Relaxed point defects in SbIZn2 (I-42d)

Each is one defect in a periodic cell, named by the atoms that it adds and removes. Nearby atoms may have rearranged, and its site needn't be the most stable one. Unless it was free, the lattice is the bulk crystal's, which may come from another functional.

Li in place of one Zn atom (I12LiSb12Zn23, charge +1), relaxed in r2SCAN+rVV10:
48
Lattice="3.0995 -9.2984 -6.3125 3.0995 9.2984 -6.3125 9.2984 -3.0995 6.3125" pbc="T T T"
Sb 6.036 2.567 -9.936
Sb 6.139 -3.044 -9.51
I 9.397 -0.201 -9.26
Zn 4.547 -4.262 -7.956
Zn 4.641 1.64 -7.928
Zn 7.665 -1.953 -7.796
I 6.326 -6.02 -6.551
Sb 9.165 3.048 -6.402
Sb 3.193 3.138 -6.414
Sb 9.327 -3.149 -6.299
I 12.278 -0.055 -6.346
I 6.082 -0.112 -6.241
Sb 3.014 -8.723 -5.841
Zn 7.912 1.48 -4.812
Zn 4.347 4.75 -4.79
Li 5.48 -7.74 -4.737
Zn 8.043 -4.677 -4.734
Zn 10.452 -1.544 -4.704
Zn 14.176 -4.462 -4.615
Zn 4.153 -1.689 -4.535
I 6.094 -3.214 -3.174
Sb 9.19 0.017 -3.153
I 6.238 3.199 -3.225
Sb 9.242 -6.251 -3.135
I 12.215 -3.15 -3.074
Sb 3.026 0.085 -3.058
Zn 4.917 -5.594 -2.264
Zn 10.905 1.25 -1.716
Zn 4.785 1.364 -1.695
Zn 10.918 -11.02 -1.578
Zn 7.842 4.951 -1.553
Zn 7.728 -7.551 -1.546
Zn 10.698 -4.974 -1.482
Zn 7.713 -1.252 -1.508
Zn 1.924 -0.59 -0.85
Sb 12.305 -6.245 0.04
I 9.279 -3.069 0.018
Sb 6.173 0.064 0.028
I 9.413 3.168 0.021
I 3.036 -2.896 0.105
Zn 10.985 -7.878 1.479
Zn 7.445 -4.706 1.46
Zn 11.205 -1.46 1.548
Zn 7.51 1.633 1.541
Zn 5.022 -1.571 1.646
I 9.299 -6.296 3.024
I 9.302 0.061 3.119
Sb 6.362 -3.151 3.179

Li in place of one Zn atom (I32LiSb32Zn63, charge -1), relaxed in r2SCAN+rVV10:
128
Lattice="12.3979 12.3979 0 -12.3979 12.3979 0 0 12.3979 12.625" pbc="T T T"
Sb -0.019 6.18 0.019
I 3.095 9.298 0.005
I 9.312 9.318 0.002
Sb 6.2 12.406 0.009
I -3.106 15.491 0.005
Sb -6.187 18.626 0.023
Sb -0.007 18.61 0.002
Sb -12.292 12.578 0.126
Zn -1.203 23.328 1.52
Zn -1.212 4.595 1.643
Zn -4.911 7.717 1.571
Zn 1.27 7.734 1.577
Zn -7.457 10.824 1.567
Zn -1.271 10.848 1.582
Zn 4.936 10.853 1.584
Li -10.534 13.958 1.582
Zn -4.963 13.955 1.572
Zn 1.259 13.954 1.569
Zn 7.5 13.961 1.568
Zn -7.458 17.082 1.602
Zn -1.273 17.059 1.58
Zn 4.934 17.055 1.576
Zn -4.908 20.194 1.57
Zn 1.272 20.178 1.564
Sb -12.294 15.342 3.026
Sb -6.184 9.269 3.136
I -3.113 12.393 3.15
Sb 6.2 15.496 3.144
I 3.092 18.592 3.149
Sb -0.014 21.726 3.129
Sb -0.003 9.29 3.152
I 3.089 12.398 3.155
I 9.273 12.404 3.16
Sb -6.221 15.493 3.173
Sb -0.009 15.498 3.152
I -9.316 18.585 3.17
I -3.111 18.591 3.161
I 9.303 18.578 3.154
Sb -6.201 21.702 3.171
I 3.215 24.693 3.271
Zn -1.56 8.024 4.728
Zn -4.661 10.557 4.721
Zn 1.543 10.562 4.733
Zn -1.557 14.233 4.736
Zn 4.652 14.244 4.732
Zn -10.989 16.702 4.716
Zn -4.657 16.757 4.739
Zn 1.545 16.772 4.725
Zn 7.741 16.776 4.727
Zn -7.767 20.419 4.721
Zn 4.638 20.444 4.726
Zn -1.552 20.456 4.713
Zn -4.637 22.998 4.714
Zn 1.522 22.964 4.744
Zn -1.516 26.75 4.685
Zn -7.761 14.212 4.765
Sb 3.094 9.295 6.311
I -0.006 12.392 6.308
I 6.193 12.399 6.314
Sb -9.338 15.517 6.293
Sb -3.103 15.498 6.32
Sb 3.09 15.501 6.305
Sb 9.292 15.509 6.304
I -6.2 18.592 6.315
I -0.003 18.598 6.302
I 6.188 18.6 6.31
I 12.375 18.611 6.339
Sb -3.109 21.706 6.303
Sb 3.079 21.694 6.31
Sb 9.284 21.692 6.302
I -0.002 24.797 6.326
I 6.21 24.781 6.334
Zn -1.85 10.845 7.883
Zn -4.364 13.95 7.907
Zn 1.834 13.96 7.902
Zn -8.061 17.048 7.875
Zn -1.825 17.048 7.896
Zn 4.352 17.058 7.885
Zn -10.586 20.157 7.897
Zn -4.363 20.154 7.889
Zn 1.826 20.151 7.892
Zn 8.025 20.151 7.896
Zn 4.351 23.244 7.886
Zn -8.058 23.264 7.888
Zn -1.827 23.265 7.867
Zn 1.833 26.347 7.883
Zn -4.369 26.358 7.878
Zn -1.858 29.464 7.891
I 6.203 15.499 9.446
I 12.366 21.679 9.45
Sb 3.062 12.384 9.483
I -0.013 15.491 9.451
Sb -9.302 18.606 9.467
Sb -3.105 18.597 9.469
Sb 3.083 18.602 9.469
Sb 9.281 18.602 9.486
I -6.207 21.696 9.46
I -0.009 21.691 9.469
I 6.181 21.685 9.475
Sb -3.105 24.799 9.457
Sb 3.093 24.796 9.47
Sb 9.295 24.788 9.473
I -0.014 27.896 9.471
I 6.185 27.887 9.458
Zn 1.52 17.338 11.033
Zn -4.658 23.539 11.039
Zn 1.544 23.529 11.047
Zn -7.765 26.079 11.022
Zn -1.557 26.067 11.038
Zn 4.654 26.056 11.043
Zn 1.54 29.741 11.043
Zn -1.513 13.559 11.086
Zn -4.639 17.309 11.056
Zn -7.763 19.882 11.052
Zn -1.549 19.852 11.056
Zn 4.639 19.853 11.057
Zn 7.743 23.526 11.053
Zn -10.985 23.607 11.068
Zn -4.669 29.734 11.06
Zn -1.563 32.279 11.054
I 3.221 15.604 12.513
Sb -6.204 18.595 12.606
I -9.306 21.704 12.613
I -3.103 21.695 12.621
Sb -6.22 24.799 12.611
Sb -0.012 24.796 12.622
I 3.096 27.891 12.619
I 9.281 27.892 12.608

Li in place of one Zn atom (I32LiSb32Zn63, atomic moments summing to 0.5 μB), relaxed in r2SCAN+rVV10:
128
Lattice="12.3979 12.3979 0 -12.3979 12.3979 0 0 12.3979 12.625" pbc="T T T"
I -9.327 9.362 0.026
I -3.043 21.753 0.028
Sb -0.041 0.336 0.268
Zn -1.282 4.565 1.531
Zn -4.898 7.714 1.552
Zn 1.239 7.753 1.555
Zn -7.392 10.824 1.58
Zn -1.266 10.854 1.591
Zn 4.917 10.854 1.572
Li -10.317 13.967 1.586
Zn -4.928 13.963 1.563
Zn 1.269 13.957 1.56
Zn 7.42 13.969 1.559
Zn -7.405 17.098 1.577
Zn -1.269 17.063 1.571
Zn 4.911 17.075 1.584
Zn -4.891 20.215 1.571
Zn 1.242 20.168 1.566
Zn -1.267 23.363 1.649
Sb -0.033 27.579 2.876
I -3.063 6.145 3.12
I 3.061 6.143 3.118
I 3.099 12.402 3.149
Sb 0.004 15.505 3.142
I -3.101 18.599 3.148
Sb -0.013 21.724 3.149
Sb -6.138 9.258 3.153
Sb -0.004 9.292 3.162
Sb 6.157 9.292 3.162
I -3.103 12.4 3.151
I 9.198 12.387 3.193
Sb -6.203 15.493 3.159
Sb 6.181 15.518 3.157
I 3.079 18.612 3.151
I 3.254 24.664 3.301
Zn -10.824 16.499 4.448
Zn -4.609 10.558 4.728
Zn 1.55 10.581 4.721
Zn -1.541 14.238 4.726
Zn 4.639 14.243 4.734
Zn -4.648 16.758 4.728
Zn 1.544 16.777 4.727
Zn 7.764 16.763 4.718
Zn -7.79 20.417 4.742
Zn 4.658 20.44 4.722
Zn -1.579 20.455 4.716
Zn -1.548 26.621 4.688
Zn -1.515 7.994 4.764
Zn -7.681 14.183 4.79
Zn 1.535 22.935 4.769
Zn -4.72 22.973 4.76
I -12.365 18.519 6.222
Sb -3.069 9.292 6.32
Sb 3.055 9.288 6.323
I -6.138 12.372 6.35
I 0.006 12.401 6.307
Sb -3.094 15.497 6.307
Sb 3.087 15.507 6.31
Sb 9.335 15.511 6.287
I -6.218 18.581 6.296
I -0.004 18.613 6.298
I 6.216 18.588 6.297
Sb -3.136 21.703 6.303
Sb 3.115 21.688 6.321
I -0.016 24.769 6.307
Sb 3.06 27.858 6.256
I 6.148 12.398 6.356
Zn -8.114 17.087 7.811
Zn -1.791 29.502 7.835
Zn -1.789 10.821 7.917
Zn -4.323 13.966 7.935
Zn 1.81 13.985 7.907
Zn -1.844 17.078 7.863
Zn 4.371 17.069 7.863
Zn -10.664 20.159 7.888
Zn -4.389 20.154 7.888
Zn 1.831 20.157 7.891
Zn 8.038 20.159 7.897
Zn -8.107 23.229 7.939
Zn -1.846 23.236 7.882
Zn 4.372 23.252 7.891
Zn -4.33 26.348 7.856
Zn 1.804 26.335 7.876
I -6.247 15.499 9.412
I 6.26 15.533 9.426
Sb -9.341 18.618 9.444
Sb -3.046 12.397 9.493
Sb 3.071 12.446 9.508
I -0.017 15.522 9.459
Sb -3.126 18.598 9.459
Sb 3.117 18.615 9.451
I -6.217 21.705 9.47
I -0.01 21.677 9.467
I 6.21 21.706 9.475
I -12.374 21.767 9.522
Sb -3.094 24.797 9.459
Sb 3.086 24.798 9.457
I -0.002 27.888 9.46
Sb -3.057 31.018 9.453
Zn -4.71 17.342 11.013
Zn 1.539 17.373 11.01
Zn -7.787 19.893 11.02
Zn -1.572 19.855 11.048
Zn 4.658 19.872 11.047
Zn -4.645 23.543 11.045
Zn 1.541 23.531 11.04
Zn -7.666 26.126 10.967
Zn -1.545 26.068 11.036
Zn 4.638 26.074 11.027
Zn 1.547 29.734 11.048
Zn -4.601 29.765 11.047
Zn -1.506 32.328 11.003
Zn -1.538 13.71 11.079
Zn 7.773 23.548 11.061
Zn -10.791 23.845 11.348
I 3.257 15.624 12.469
Sb -0.025 18.574 12.622
Sb 6.254 18.65 12.62
I -3.096 21.692 12.613
I 3.086 21.684 12.61
Sb -6.202 24.814 12.607
Sb -0.005 24.794 12.623
Sb 6.179 24.795 12.608
I -3.098 27.89 12.614
I 3.105 27.891 12.617
I 9.206 27.915 12.582
Sb -0.012 31.011 12.609
Sb 6.151 31.016 12.603
